Relaxed structures: P42/mnm MoO2(100) on P21/c ZrO2(110)

6 cells of MoO2(100) on 2 of ZrO2(110), with [001] along [001]; the film is strained by +2.0% and −4.8% in the plane and +1.1% along its normal. The learned potential PET-MAD placed the film on the substrate, for up to three pairs of terminations. DFT then relaxed up to 6 Å on each side of the interface, with the rest of the substrate held and the rest of the film rigid, and the same atoms of each slab alone.

The strained slab of P42/mnm MoO2(100) alone (30 Mo and 60 O atoms), relaxed in r2SCAN+rVV10:
90
Lattice="5.3182 0 0 -1.6613 14.559 0 0 0 25.6" pbc="T T F"
O 1.174 4.186 6.62
O 3.891 4.224 6.624
O 1.507 9.042 6.621
O 4.224 9.075 6.624
O -0.815 13.901 6.622
O 1.885 13.92 6.623
Mo 2.543 3.857 7.923
Mo 2.876 8.711 7.925
Mo 0.544 13.542 7.937
Mo -0.117 3.896 8.002
Mo 0.215 8.75 8.003
Mo 3.206 13.621 7.99
O 1.19 2.575 8.62
O 1.522 7.431 8.624
O 1.882 12.283 8.621
O 3.84 2.586 8.651
O 4.173 7.439 8.651
O -0.845 12.291 8.653
O 2.324 0.233 9.27
O 4.993 0.357 9.334
O 2.655 5.09 9.276
O 0.01 5.205 9.328
O 2.988 9.932 9.287
O 0.342 10.069 9.32
Mo 3.56 1.436 10.361
Mo 1.147 1.467 10.355
Mo 1.479 6.321 10.357
Mo 3.895 6.289 10.361
Mo -1.093 11.142 10.361
Mo 1.813 11.174 10.357
O -0.274 2.545 11.297
O 0.059 7.404 11.296
O 0.391 12.252 11.291
O 2.387 2.632 11.374
O 2.722 7.485 11.375
O 3.056 12.341 11.379
O 0.934 0.173 11.759
O 3.542 0.158 11.774
O 1.257 5.031 11.763
O 3.885 5.009 11.77
O -1.098 9.862 11.774
O 1.587 9.883 11.762
Mo -0.119 3.912 12.82
Mo 2.54 3.912 12.82
Mo 0.213 8.765 12.82
Mo 2.872 8.765 12.82
Mo 0.546 13.618 12.82
Mo 3.205 13.618 12.82
O 1.18 2.861 13.94
O 3.839 2.861 13.94
O 1.513 7.714 13.94
O 4.172 7.714 13.94
O -0.814 12.567 13.94
O 1.845 12.567 13.94
O 2.367 0.424 14.24
O 5.026 0.424 14.24
O 0.041 5.277 14.24
O 2.7 5.277 14.24
O 0.373 10.13 14.24
O 3.032 10.13 14.24
Mo 1.06 1.505 15.276
Mo 3.72 1.505 15.276
Mo 1.393 6.358 15.276
Mo 4.052 6.358 15.276
Mo -0.933 11.211 15.276
Mo 1.726 11.211 15.276
O -0.24 2.558 16.456
O 2.419 2.558 16.456
O 0.093 7.411 16.456
O 2.752 7.411 16.456
O 0.425 12.264 16.456
O 3.084 12.264 16.456
O 0.899 0.206 16.845
O 3.558 0.206 16.845
O 1.232 5.059 16.845
O 3.891 5.059 16.845
O -1.095 9.913 16.845
O 1.564 9.913 16.845
Mo -0.126 3.898 17.733
Mo 2.533 3.898 17.733
Mo 0.206 8.751 17.733
Mo 2.866 8.751 17.733
Mo 0.539 13.604 17.733
Mo 3.198 13.604 17.733
O 1.208 3.736 19.092
O 3.867 3.736 19.092
O 1.541 8.589 19.092
O 4.2 8.589 19.092
O -0.786 13.442 19.092
O 1.873 13.442 19.092
